Relaxed structures from a DFT study of the I2 stacking fault on (0001) in a random wurtzite Zn0.917Cd0.083O alloy

They can include metastable forms and reference structures, such as a clean host or a free molecule. Learned potentials proposed many of the starting structures, and made any amorphous part.

The alloy (Cd6O72Zn66), relaxed in r2SCAN:
144
Lattice="9.7986 -5.6572 0 0 11.3144 0 0 1.8857 15.7753" pbc="T T T"
Cd 8.13 6.573 0.246
Zn 1.726 0.927 0.251
Zn 8.158 0.955 0.289
Zn 6.506 3.722 0.31
Zn 3.285 3.788 0.314
Zn 0.038 3.862 0.307
Zn 1.631 6.615 0.31
Zn 4.842 6.612 0.308
Zn 0.006 9.368 0.33
Zn 6.519 -1.855 0.35
Zn 4.912 0.972 0.385
Zn 3.241 9.411 0.366
O 1.811 0.846 2.224
O 6.53 -1.9 2.332
O 8.164 1.001 2.268
O 3.278 3.771 2.296
O 6.502 3.752 2.285
O 9.789 3.774 2.311
O 0.009 3.972 2.282
O 4.86 6.586 2.29
O 1.633 6.658 2.284
O 3.281 9.405 2.344
O 4.937 0.942 2.362
O 7.997 6.5 2.412
Zn 8.122 -0.868 2.897
Cd 0.031 1.884 2.903
Zn 3.306 1.897 2.942
Zn 9.795 1.889 2.944
Zn 4.906 4.717 2.937
Zn 1.694 4.788 2.906
Zn 1.643 10.337 2.934
Zn 4.895 -0.946 2.95
Zn 6.551 1.9 2.95
Zn 8.131 4.637 2.975
Zn 3.265 7.536 2.95
Zn 6.45 7.542 2.978
O 8.019 -0.833 4.859
O 3.24 1.9 4.926
O 6.531 1.92 4.921
O 9.795 1.879 4.929
O 4.925 4.727 4.923
O 8.152 4.659 4.948
O 1.789 4.815 4.868
O 3.29 7.547 4.923
O 1.616 10.347 4.916
O 4.871 -0.936 4.956
O 6.515 7.535 4.955
O 9.794 -3.94 5.074
Zn 6.514 -1.893 5.54
Zn 4.902 0.971 5.498
Zn 3.241 9.416 5.531
Cd 9.797 -1.838 5.594
Zn 1.675 0.883 5.61
Zn 8.142 0.991 5.579
Zn 3.308 3.781 5.559
Zn 6.517 3.772 5.588
Zn 9.793 3.763 5.57
Zn 8.108 6.53 5.583
Zn 4.889 6.596 5.581
Zn 1.653 6.651 5.561
O 6.705 -1.974 7.506
O 4.924 1.11 7.459
O 3.263 3.803 7.545
O 1.609 6.606 7.536
O 3.115 9.348 7.497
O 1.65 0.927 7.594
O 8.169 0.924 7.564
O 6.52 3.79 7.563
O 9.757 3.751 7.552
O 8.148 6.546 7.566
O 4.89 6.617 7.564
O 0.057 3.748 7.772
Zn 3.274 1.917 8.149
Zn 9.77 -3.833 8.189
Cd 4.906 -0.938 8.175
Zn 8.212 -0.945 8.247
Zn 6.561 1.916 8.183
Zn 9.793 1.881 8.197
Zn 4.895 4.731 8.177
Zn 8.15 4.689 8.212
Zn 1.674 4.761 8.223
Zn 3.24 7.516 8.195
Zn 6.55 7.505 8.206
Zn 1.574 10.352 8.187
O 3.418 1.794 10.121
O 9.641 -3.887 10.172
O 8.194 -0.958 10.228
O 6.562 1.872 10.171
O 9.787 1.904 10.185
O 4.894 4.74 10.158
O 8.124 4.674 10.196
O 1.666 4.898 10.189
O 6.509 7.544 10.199
O 3.273 7.583 10.18
O 1.607 10.35 10.167
O 4.925 -0.95 10.362
Zn 3.235 -0.045 10.816
Zn 6.579 0.009 10.83
Zn 9.794 0.041 10.847
Cd 1.627 2.819 10.825
Zn 8.164 2.813 10.846
Zn 4.949 2.856 10.765
Zn 9.764 5.583 10.823
Zn 3.319 5.719 10.847
Zn 6.524 5.658 10.811
Zn 1.627 8.478 10.819
Zn 8.128 -2.836 10.861
Zn 4.897 8.468 10.867
O 4.907 2.999 12.733
O 3.097 -0.087 12.782
O 6.691 -0.053 12.79
O 8.16 2.821 12.834
O 9.78 5.618 12.803
O 0.036 5.66 12.835
O 3.284 5.694 12.829
O 6.523 5.677 12.795
O 1.61 8.461 12.804
O 4.883 8.475 12.849
O 8.193 -2.841 12.877
O 1.656 2.816 13.02
Zn 6.521 -1.898 13.423
Zn 6.551 3.809 13.449
Zn 8.167 6.558 13.415
Zn 1.567 0.901 13.505
Cd 4.881 0.949 13.458
Zn 8.22 0.948 13.483
Zn 0.016 3.802 13.497
Zn 3.292 3.83 13.481
Zn 1.655 6.604 13.462
Zn 4.917 6.602 13.48
Zn 0.001 9.409 13.455
Zn 3.231 9.387 13.461
O 6.357 -1.778 15.384
O 6.519 3.74 15.429
O 8.164 6.391 15.378
O 1.68 6.634 15.444
O 0.002 9.392 15.434
O 3.233 9.447 15.441
O 8.157 0.945 15.466
O 3.335 3.806 15.457
O 0.148 3.876 15.479
O 4.917 6.614 15.46
O 1.615 12.225 15.482
O 4.863 0.972 15.638

The alloy (Cd6O72Zn66), relaxed in r2SCAN:
144
Lattice="9.7986 -5.6572 0 0 11.3144 0 1.6331 -0.9429 15.774" pbc="T T T"
Zn 1.725 0.921 0.249
Cd 8.124 6.571 0.24
Zn 8.162 0.949 0.291
Zn 6.505 3.729 0.311
Zn 9.809 3.711 0.334
Zn 3.286 3.794 0.313
Zn 0.032 3.864 0.299
Zn 1.631 6.612 0.308
Zn 4.848 6.608 0.311
Zn 6.516 -1.856 0.353
Zn 4.911 0.972 0.388
Zn 3.245 9.409 0.372
O 1.813 0.844 2.224
O 6.526 -1.9 2.335
O 9.805 -1.684 2.273
O 8.162 1.002 2.27
O 3.278 3.774 2.294
O 6.502 3.755 2.287
O 9.789 3.774 2.315
O 4.862 6.587 2.291
O 1.633 6.659 2.283
O 4.936 0.942 2.368
O 7.999 6.501 2.405
O 3.283 9.403 2.351
Cd 9.831 -3.772 2.897
Zn 8.122 -0.868 2.892
Zn 3.304 1.899 2.94
Zn 9.796 1.887 2.944
Zn 4.905 4.718 2.937
Zn 1.69 4.788 2.899
Zn 1.643 10.337 2.936
Zn 4.894 -0.943 2.96
Zn 6.549 1.902 2.954
Zn 8.131 4.641 2.976
Zn 3.264 7.532 2.954
Zn 6.455 7.538 2.979
O 8.021 -0.83 4.851
O 3.237 1.907 4.925
O 6.52 1.925 4.929
O 9.794 1.873 4.929
O 4.927 4.73 4.919
O 8.151 4.666 4.949
O 1.781 4.814 4.858
O 3.286 7.541 4.93
O 1.613 10.345 4.918
O 4.867 -0.93 4.971
O 6.525 7.527 4.956
O 9.803 -3.939 5.069
Zn 6.519 -1.897 5.52
Zn 4.89 0.983 5.515
Zn 3.234 9.411 5.531
Cd 9.795 -1.839 5.596
Zn 1.68 0.881 5.612
Zn 8.135 0.993 5.573
Zn 3.305 3.792 5.551
Zn 6.517 3.781 5.593
Zn 9.787 3.757 5.563
Zn 8.124 6.534 5.598
Zn 1.647 6.64 5.571
Zn 4.893 6.595 5.58
O 6.719 -1.983 7.481
O 4.889 1.127 7.485
O 9.739 3.73 7.54
O 3.263 3.842 7.53
O 1.594 6.579 7.55
O 3.102 9.337 7.501
O 1.671 0.91 7.596
O 8.141 0.929 7.557
O 6.522 3.813 7.568
O 4.901 6.621 7.561
O 8.192 6.556 7.585
O 9.844 -1.909 7.77
Cd 4.913 -0.95 8.122
Zn 9.82 -3.826 8.216
Zn 8.2 -0.936 8.239
Zn 6.541 1.935 8.176
Zn 9.775 1.864 8.191
Zn 3.247 1.971 8.164
Zn 4.896 4.741 8.197
Zn 8.161 4.696 8.224
Zn 3.233 7.497 8.176
Zn 6.569 7.502 8.186
Zn 1.55 10.333 8.18
Zn 1.663 4.736 8.262
O 3.271 2.066 10.138
O 9.835 -3.818 10.211
O 8.186 -0.944 10.219
O 6.523 1.913 10.158
O 9.762 1.85 10.179
O 1.637 4.749 10.241
O 8.148 4.705 10.212
O 4.904 4.757 10.181
O 3.252 7.524 10.157
O 6.564 7.523 10.178
O 1.478 10.268 10.153
O 5.056 -1.036 10.3
Zn 8.201 -2.843 10.771
Zn 6.595 0.052 10.828
Zn 8.159 2.822 10.815
Zn 1.608 2.867 10.837
Zn 4.927 2.885 10.819
Zn 3.277 5.662 10.846
Zn 6.534 5.658 10.826
Zn 1.609 8.415 10.802
Zn 4.904 8.396 10.816
Cd 3.242 0.014 10.856
Zn 9.798 -0.004 10.861
Zn 9.759 5.64 10.876
O 8.31 -2.893 12.741
O 9.796 -0.002 12.849
O 6.552 0.191 12.788
O 1.661 2.824 12.829
O 4.907 2.865 12.808
O 8.162 2.851 12.797
O 3.25 5.633 12.824
O 6.52 5.653 12.812
O 1.626 8.447 12.786
O 4.752 8.372 12.782
O 9.83 -5.674 12.886
O 3.288 -0.014 13.046
Zn 9.812 3.723 13.414
Zn 8.154 6.589 13.411
Cd 6.521 -1.875 13.453
Zn 9.835 -1.889 13.462
Zn 1.647 0.973 13.508
Zn 4.921 1.012 13.496
Zn 8.2 0.994 13.477
Zn 3.279 3.769 13.457
Zn 6.544 3.778 13.455
Zn 4.877 6.543 13.476
Zn 1.639 6.584 13.459
Zn 3.221 9.374 13.495
O 7.988 -4.604 15.371
O 9.801 3.559 15.376
O 3.312 3.803 15.439
O 6.55 3.788 15.441
O 1.636 6.564 15.437
O 9.783 -1.887 15.45
O 8.156 0.915 15.451
O 1.779 1.046 15.488
O 4.966 0.981 15.469
O 4.871 6.614 15.45
O 3.254 9.39 15.476
O 6.496 -1.857 15.635

The alloy (Cd6O72Zn66), relaxed in r2SCAN:
144
Lattice="9.7986 -5.6572 0 0 11.3144 0 -1.6331 -0.9429 15.7766" pbc="T T T"
Zn 1.723 0.92 0.248
Zn 8.157 0.953 0.286
Zn 6.505 3.729 0.31
Zn 3.284 3.795 0.311
Zn 0.033 3.863 0.303
Zn 1.635 6.616 0.307
Zn 4.843 6.609 0.307
Cd 8.132 6.567 0.253
Zn 0.009 9.372 0.336
Zn 3.246 -1.904 0.368
Zn 6.517 -1.858 0.35
Zn 4.908 0.97 0.384
O 1.811 0.843 2.222
O 3.284 -1.911 2.346
O 6.526 -1.903 2.331
O 8.162 1.004 2.268
O 3.278 3.772 2.291
O 6.503 3.756 2.286
O 0.006 3.975 2.279
O 4.863 6.586 2.287
O 1.633 6.66 2.281
O -0.01 9.433 2.317
O 7.998 -4.816 2.417
O 4.933 0.942 2.361
Zn 1.644 -0.978 2.935
Zn 8.116 -0.866 2.89
Cd 0.034 1.885 2.897
Zn 3.305 1.898 2.941
Zn 6.546 1.9 2.948
Zn 4.904 4.717 2.936
Zn 1.695 4.79 2.899
Zn -0.003 7.544 2.946
Zn 3.267 7.531 2.949
Zn 6.452 -3.775 2.985
Zn 4.897 -0.943 2.953
Zn 8.13 4.637 2.985
O 8.006 -0.825 4.85
O 1.619 -0.968 4.916
O 3.236 1.906 4.925
O 6.516 1.919 4.92
O 4.922 4.727 4.918
O 1.793 4.818 4.859
O -0.002 7.534 4.935
O 3.294 7.535 4.92
O 6.523 -3.783 4.963
O 4.873 -0.928 4.958
O 8.152 4.661 4.96
O 0.001 1.723 5.069
Zn 3.248 -1.907 5.511
Zn 6.512 -1.893 5.541
Zn 4.889 0.978 5.517
Zn 8.122 -4.78 5.595
Zn 1.676 0.885 5.609
Zn 8.131 0.997 5.573
Cd -0.007 3.832 5.565
Zn 3.307 3.786 5.565
Zn 6.509 3.771 5.584
Zn 1.657 6.645 5.569
Zn 4.895 6.589 5.586
Zn -0.002 9.419 5.57
O 3.135 -1.998 7.47
O 6.699 -1.978 7.506
O 4.882 1.118 7.485
O 3.259 3.82 7.548
O 1.613 6.59 7.548
O 8.194 -4.76 7.585
O 1.647 0.921 7.593
O 8.141 0.943 7.557
O 6.505 3.784 7.555
O 4.912 6.599 7.569
O -0.03 9.411 7.556
O 0.03 3.796 7.734
Zn 6.573 -3.821 8.194
Zn 1.609 -0.978 8.161
Cd 4.898 -0.943 8.169
Zn 0.005 1.883 8.189
Zn 3.237 1.945 8.178
Zn 6.531 1.917 8.197
Zn 1.66 4.744 8.248
Zn 4.897 4.721 8.211
Zn 8.141 4.68 8.185
Zn -0.013 7.529 8.168
Zn 3.255 7.495 8.186
Zn 8.186 -0.921 8.25
O 1.794 -1.044 10.129
O 6.569 -3.802 10.184
O 8.141 -0.909 10.232
O 3.251 1.919 10.161
O 6.493 1.853 10.184
O 0.007 2.03 10.171
O 8.021 4.606 10.157
O 4.886 4.715 10.199
O 1.648 4.763 10.227
O -0.016 7.521 10.152
O 3.303 7.52 10.176
O 4.92 -0.956 10.355
Zn 4.937 -2.869 10.809
Zn 8.152 -2.794 10.834
Cd 0.01 -0.028 10.85
Zn 3.289 0.049 10.809
Zn 4.886 2.83 10.809
Zn 8.143 2.755 10.807
Zn 1.649 2.882 10.833
Zn -0.005 5.658 10.836
Zn 3.281 5.662 10.847
Zn 1.64 8.414 10.774
Zn 6.534 0.012 10.902
Zn 6.505 5.646 10.858
O 1.491 8.391 12.745
O 5.053 -2.912 12.773
O 8.193 -2.829 12.828
O 3.258 0.188 12.773
O 8.159 2.79 12.79
O 1.637 2.87 12.822
O 4.891 2.853 12.793
O -0.022 5.641 12.819
O 3.258 5.658 12.827
O 6.529 0.005 12.884
O 6.569 5.637 12.87
O 0.023 -0.02 13.038
Cd 3.265 -1.876 13.449
Zn 6.543 3.723 13.411
Zn 4.9 6.571 13.432
Zn 8.182 -4.684 13.499
Zn 6.573 -1.888 13.473
Zn 8.173 0.933 13.474
Zn 1.643 1.017 13.502
Zn 4.911 0.992 13.469
Zn 0.009 3.779 13.46
Zn 3.276 3.78 13.461
Zn 1.607 6.56 13.458
Zn -0.042 9.371 13.494
O 4.883 0.916 15.446
O 8.17 0.911 15.449
O 6.534 3.56 15.374
O 0.043 3.807 15.442
O 3.283 3.788 15.446
O 1.604 6.619 15.437
O 4.728 6.702 15.387
O 6.518 -1.887 15.461
O -1.487 1.046 15.481
O 1.695 0.981 15.473
O -0.012 9.389 15.473
O 3.231 -1.858 15.631

The alloy (Cd6O72Zn66), relaxed in r2SCAN:
144
Lattice="9.7986 -5.6572 0 0 11.3144 0 1.6331 0.9429 15.7761" pbc="T T T"
Cd 8.162 6.575 0.235
Zn 6.526 -1.866 0.346
Zn 1.728 0.928 0.273
Zn 8.151 0.952 0.288
Zn 6.487 3.718 0.316
Zn 9.812 3.718 0.332
Zn 3.278 3.785 0.304
Zn 0.035 3.87 0.3
Zn 1.63 6.624 0.303
Zn 4.855 6.609 0.299
Zn 4.9 0.97 0.375
Zn 3.247 9.409 0.379
O 1.811 0.85 2.239
O 6.529 -1.903 2.328
O 9.804 -1.686 2.275
O 8.161 1.002 2.267
O 3.277 3.766 2.286
O 6.498 3.752 2.29
O 9.795 3.775 2.316
O 4.864 6.585 2.282
O 1.632 6.66 2.277
O 4.931 0.945 2.356
O 8.006 6.503 2.403
O 3.282 9.405 2.355
Cd 9.831 -3.768 2.918
Zn 4.899 -0.942 2.947
Zn 8.118 -0.867 2.892
Zn 9.796 1.887 2.943
Zn 4.902 4.718 2.933
Zn 1.694 4.789 2.891
Zn 3.267 7.53 2.945
Zn 1.644 10.338 2.945
Zn 3.307 1.899 2.955
Zn 6.546 1.899 2.95
Zn 8.13 4.639 2.967
Zn 6.456 7.537 2.973
O 8.012 -0.829 4.852
O 3.238 1.901 4.939
O 6.524 1.923 4.922
O 9.8 1.872 4.93
O 4.93 4.726 4.915
O 8.153 4.661 4.942
O 1.791 4.815 4.85
O 3.291 7.538 4.916
O 1.62 10.352 4.927
O 4.871 -0.93 4.953
O 6.52 7.532 4.952
O 9.805 -3.935 5.089
Zn 6.51 -1.893 5.532
Zn 4.901 0.974 5.51
Zn 3.247 9.407 5.518
Cd 9.797 -1.824 5.579
Zn 1.678 0.883 5.639
Zn 8.136 0.995 5.575
Zn 3.31 3.791 5.553
Zn 6.519 3.775 5.591
Zn 9.792 3.76 5.559
Zn 8.116 6.53 5.581
Zn 1.659 6.641 5.568
Zn 4.891 6.591 5.578
O 6.689 -1.972 7.498
O 4.914 1.119 7.474
O 9.758 3.74 7.539
O 3.267 3.833 7.532
O 1.617 6.575 7.546
O 3.126 9.318 7.481
O 1.654 0.92 7.636
O 8.153 0.937 7.558
O 6.531 3.798 7.568
O 4.892 6.603 7.557
O 8.169 6.551 7.565
O 9.833 -1.878 7.752
Zn 3.273 1.96 8.147
Zn 9.772 -3.795 8.188
Cd 4.889 -0.937 8.167
Zn 8.185 -0.93 8.238
Zn 6.552 1.927 8.197
Zn 9.8 1.866 8.168
Zn 4.906 4.726 8.198
Zn 8.167 4.694 8.208
Zn 3.244 7.496 8.201
Zn 6.552 7.497 8.172
Zn 1.587 10.315 8.173
Zn 1.667 4.732 8.254
O 9.818 1.847 10.144
O 3.405 2.002 10.106
O 6.506 7.521 10.149
O 1.642 10.19 10.138
O 9.642 -3.703 10.163
O 8.129 -0.923 10.217
O 6.561 1.894 10.183
O 1.642 4.72 10.232
O 4.934 4.731 10.178
O 8.177 4.696 10.191
O 3.277 7.511 10.185
O 4.888 -0.929 10.352
Zn 6.533 -1.931 10.8
Zn 9.777 -1.854 10.815
Cd 1.649 0.942 10.822
Zn 4.923 0.987 10.829
Zn 8.188 0.957 10.8
Zn 9.781 3.708 10.8
Zn 3.303 3.827 10.828
Zn 6.539 3.772 10.821
Zn 1.636 6.605 10.836
Zn 4.905 6.595 10.825
Zn 8.112 6.578 10.819
Zn 3.274 9.371 10.867
O 6.516 -2.064 12.757
O 9.807 -1.887 12.825
O 4.732 1.044 12.794
O 8.305 1.015 12.768
O 9.813 3.748 12.778
O 3.269 3.815 12.807
O 6.542 3.774 12.811
O 1.657 6.606 12.822
O 4.906 6.578 12.811
O 8.17 6.559 12.811
O 3.253 9.425 12.853
O 1.594 0.967 13.016
Zn 8.179 -2.866 13.403
Zn 9.773 5.596 13.445
Zn 3.23 -0.018 13.506
Cd 6.517 -0.014 13.463
Zn 9.84 -0.004 13.455
Zn 1.665 2.882 13.476
Zn 4.891 2.889 13.455
Zn 8.179 2.856 13.451
Zn 3.277 5.677 13.458
Zn 6.532 5.655 13.457
Zn 4.872 8.447 13.462
Zn 1.621 8.479 13.459
O 8.013 -2.734 15.372
O 9.787 0 15.449
O 8.144 2.795 15.433
O 4.954 2.859 15.436
O 9.783 5.439 15.411
O 3.311 5.699 15.442
O 6.539 5.67 15.445
O 1.627 8.455 15.441
O 4.874 8.506 15.445
O 3.265 -0.026 15.49
O 1.806 2.945 15.464
O 6.502 0.022 15.646

The alloy (Cd6O72Zn66), relaxed in r2SCAN:
144
Lattice="9.7986 -5.6572 0 0 11.3144 0 -1.6331 0.9429 15.775" pbc="T T T"
Cd 8.156 6.589 0.23
Zn 1.735 0.923 0.27
Zn 8.153 0.947 0.291
Zn 6.498 3.734 0.307
Zn 0.041 3.844 0.29
Zn 3.283 3.798 0.315
Zn 1.622 6.619 0.301
Zn 4.841 6.621 0.304
Zn -0.002 9.374 0.33
Zn 6.525 -1.863 0.362
Zn 4.902 0.98 0.383
Zn 3.228 9.421 0.372
O 1.807 0.849 2.237
O 6.529 -1.903 2.34
O 8.162 1.001 2.269
O 3.277 3.77 2.295
O 6.501 3.757 2.282
O 0.007 3.959 2.268
O 4.859 6.589 2.285
O 1.629 6.657 2.276
O -0.01 9.435 2.313
O 4.931 0.95 2.364
O 8.005 6.506 2.397
O 3.272 9.406 2.352
Zn 4.893 -0.941 2.942
Zn 8.124 -0.871 2.888
Cd 0.032 1.883 2.933
Zn 6.548 1.903 2.948
Zn 4.904 4.72 2.933
Zn 1.689 4.787 2.891
Zn -0.004 7.546 2.939
Zn 3.261 7.532 2.947
Zn 1.638 10.339 2.949
Zn 3.304 1.9 2.955
Zn 8.128 4.644 2.968
Zn 6.454 7.537 2.974
O 8.013 -0.829 4.848
O 3.236 1.9 4.94
O 6.526 1.925 4.921
O 4.93 4.727 4.916
O 8.154 4.666 4.942
O 1.79 4.814 4.852
O 0.001 7.533 4.924
O 3.288 7.537 4.921
O 1.617 10.354 4.933
O 4.87 -0.93 4.95
O 6.52 7.533 4.951
O 0.005 1.721 5.104
Zn 6.51 -1.892 5.53
Zn 4.902 0.973 5.505
Zn 3.247 9.409 5.517
Zn 1.682 0.885 5.649
Zn 8.14 0.995 5.569
Cd -0.004 3.838 5.582
Zn 3.31 3.789 5.553
Zn 6.521 3.778 5.589
Zn 8.109 6.532 5.59
Zn 1.652 6.642 5.566
Zn 4.894 6.592 5.577
Zn -0.01 9.415 5.562
O 6.691 -1.972 7.496
O 8.164 0.931 7.549
O 4.919 1.113 7.471
O 3.271 3.824 7.534
O 1.603 6.572 7.544
O 3.129 9.32 7.481
O -0.048 9.39 7.542
O 6.535 3.803 7.565
O 4.905 6.603 7.557
O 8.156 6.556 7.572
O 1.659 0.924 7.65
O 0.033 3.785 7.753
Cd 4.896 -0.94 8.176
Zn 8.18 -0.928 8.245
Zn -0.035 1.868 8.172
Zn 6.566 1.926 8.171
Zn 3.289 1.956 8.165
Zn 4.908 4.726 8.194
Zn 8.168 4.7 8.216
Zn -0.006 7.521 8.197
Zn 3.242 7.483 8.169
Zn 6.55 7.511 8.203
Zn 1.58 10.309 8.16
Zn 1.672 4.729 8.251
O 6.595 1.899 10.145
O -0.177 1.964 10.142
O 3.442 1.977 10.135
O 3.267 7.469 10.144
O 1.623 10.177 10.123
O 8.12 -0.92 10.221
O 1.658 4.702 10.227
O 4.935 4.726 10.174
O 8.181 4.719 10.199
O 0.004 7.501 10.182
O 6.493 7.559 10.188
O 4.885 -0.942 10.363
Cd 1.632 0.942 10.762
Zn 8.173 0.946 10.844
Zn 4.99 0.977 10.827
Zn -0.021 3.807 10.795
Zn 3.314 3.811 10.843
Zn 6.547 3.764 10.793
Zn 1.636 6.588 10.833
Zn 4.896 6.589 10.817
Zn 8.106 6.599 10.833
Zn 3.261 9.331 10.794
Zn -0.027 9.374 10.829
Zn 6.538 -1.901 10.878
O 8.195 0.942 12.828
O 5.061 1.025 12.794
O 0.008 3.808 12.788
O 3.286 3.783 12.828
O 6.552 3.754 12.772
O 1.638 6.582 12.816
O 4.906 6.573 12.808
O 8.125 6.612 12.827
O 3.226 9.253 12.753
O -0.019 9.428 12.817
O 6.548 -1.906 12.87
O 1.476 1.032 12.939
Zn 8.22 -2.819 13.437
Zn 8.153 2.819 13.45
Zn 6.523 5.613 13.408
Zn 4.893 8.457 13.411
Cd 3.29 -0.023 13.495
Zn 6.587 -0.016 13.472
Zn 1.629 2.907 13.476
Zn 4.926 2.868 13.463
Zn 0.016 5.662 13.454
Zn 3.27 5.669 13.46
Zn 1.583 8.451 13.461
Zn -0.079 11.294 13.488
O 4.733 -2.725 15.377
O 4.884 2.804 15.444
O 8.155 2.798 15.433
O -1.455 2.921 15.427
O 6.524 5.459 15.376
O 0.043 5.695 15.44
O 3.276 5.682 15.448
O 1.594 8.514 15.443
O 6.525 -0.008 15.464
O 1.691 2.875 15.459
O -0.029 11.289 15.475
O 3.234 0.025 15.677

The alloy (Cd6O72Zn66), relaxed in r2SCAN:
144
Lattice="9.7986 -5.6572 0 0 11.3144 0 0 -1.8857 15.7773" pbc="T T T"
Cd 8.119 6.581 0.244
Zn 6.524 -1.86 0.345
Zn 1.724 0.928 0.274
Zn 8.165 0.944 0.287
Zn 6.5 3.725 0.306
Zn 0.043 3.844 0.302
Zn 3.285 3.784 0.313
Zn 1.628 6.633 0.309
Zn 4.834 6.62 0.302
Zn 0.006 9.38 0.318
Zn 3.23 -1.891 0.364
Zn 4.915 0.972 0.39
O 1.81 0.845 2.239
O 3.275 -1.909 2.343
O 6.529 -1.904 2.327
O 8.166 0.999 2.266
O 3.281 3.766 2.296
O 6.503 3.754 2.282
O 9.792 3.778 2.303
O 0.008 3.961 2.279
O 4.859 6.589 2.284
O 1.633 6.663 2.281
O 7.997 -4.811 2.409
O 4.936 0.943 2.367
Zn 1.641 -0.978 2.948
Zn 4.895 -0.947 2.942
Zn 8.121 -0.872 2.889
Cd 0.03 1.879 2.921
Zn 6.553 1.9 2.947
Zn 9.796 1.891 2.94
Zn 4.907 4.719 2.933
Zn 1.694 4.789 2.888
Zn 6.449 -3.774 2.98
Zn 3.307 1.896 2.954
Zn 8.131 4.639 2.968
Zn 3.264 7.535 2.951
O 1.794 4.819 4.849
O 1.618 -0.963 4.93
O 4.871 -0.932 4.947
O 8.012 -0.83 4.851
O 3.239 1.898 4.938
O 6.526 1.922 4.918
O 4.932 4.728 4.918
O 8.154 4.664 4.941
O 0.002 7.532 4.925
O 3.29 7.539 4.923
O 6.518 -3.782 4.957
O 0.005 1.716 5.094
Zn 3.249 -1.903 5.519
Zn 6.509 -1.891 5.533
Zn 4.903 0.971 5.507
Zn 3.309 3.787 5.547
Zn 8.112 -4.784 5.589
Zn 1.682 0.884 5.643
Zn 8.14 0.996 5.571
Cd 0.002 3.831 5.568
Zn 6.522 3.773 5.587
Zn 9.789 3.758 5.56
Zn 1.654 6.642 5.571
Zn 4.892 6.593 5.584
O 3.129 -1.987 7.481
O 6.688 -1.97 7.498
O 4.919 1.108 7.471
O 9.746 3.736 7.538
O 3.265 3.82 7.527
O 8.162 -4.761 7.573
O 1.66 0.926 7.642
O 8.159 0.939 7.552
O 6.537 3.793 7.562
O 1.606 6.576 7.551
O 4.896 6.607 7.568
O 0.045 3.776 7.74
Zn 6.555 -3.806 8.194
Zn 9.77 -3.793 8.183
Zn 1.575 -0.999 8.153
Cd 4.894 -0.94 8.19
Zn 8.195 -0.931 8.217
Zn 6.555 1.922 8.191
Zn 9.793 1.87 8.193
Zn 3.289 1.953 8.163
Zn 4.906 4.715 8.174
Zn 8.163 4.696 8.218
Zn 3.236 7.5 8.185
Zn 1.673 4.729 8.254
O 1.601 -1.128 10.111
O 3.445 1.974 10.13
O 4.929 4.707 10.147
O 6.503 -3.762 10.182
O 9.639 -3.703 10.158
O 8.158 -0.923 10.185
O 6.567 1.887 10.173
O 1.662 4.714 10.234
O 8.16 4.711 10.202
O -0.001 7.515 10.177
O 3.257 7.518 10.167
O 4.892 -0.954 10.376
Zn 8.112 -4.723 10.837
Zn 3.236 -1.934 10.834
Zn 6.574 -1.895 10.837
Zn 9.79 -1.855 10.812
Cd 1.652 0.936 10.785
Zn 8.173 0.936 10.811
Zn 9.76 3.726 10.832
Zn 3.314 3.807 10.841
Zn 6.529 3.761 10.811
Zn 1.629 6.604 10.833
Zn 4.887 6.578 10.754
Zn 4.962 0.96 10.869
O 4.863 6.45 12.717
O 8.165 -4.731 12.835
O 3.091 -1.796 12.798
O 6.698 -1.828 12.802
O 8.188 0.927 12.787
O 6.535 3.745 12.802
O 0.039 3.772 12.812
O 3.281 3.758 12.824
O 9.753 3.792 12.825
O 1.62 6.614 12.82
O 4.925 0.955 12.853
O 1.64 0.977 12.968
Zn 8.152 2.788 13.411
Zn 0 5.648 13.443
Zn 3.23 5.638 13.448
Zn 6.511 5.634 13.394
Cd 4.889 -2.827 13.47
Zn 8.237 -2.848 13.466
Zn 0.013 0.008 13.476
Zn 3.286 0.04 13.489
Zn 6.568 0.02 13.463
Zn 4.907 2.838 13.473
Zn 1.654 2.865 13.491
Zn 1.56 8.484 13.469
O 6.525 -0.033 15.446
O 9.796 -0.027 15.429
O 8.157 2.629 15.377
O 3.23 5.691 15.432
O 6.352 5.764 15.36
O 8.165 -2.839 15.46
O 3.331 0.023 15.47
O 0.147 0.083 15.468
O 4.91 2.85 15.459
O 1.68 2.876 15.476
O 1.614 8.47 15.454
O 4.865 -2.803 15.652
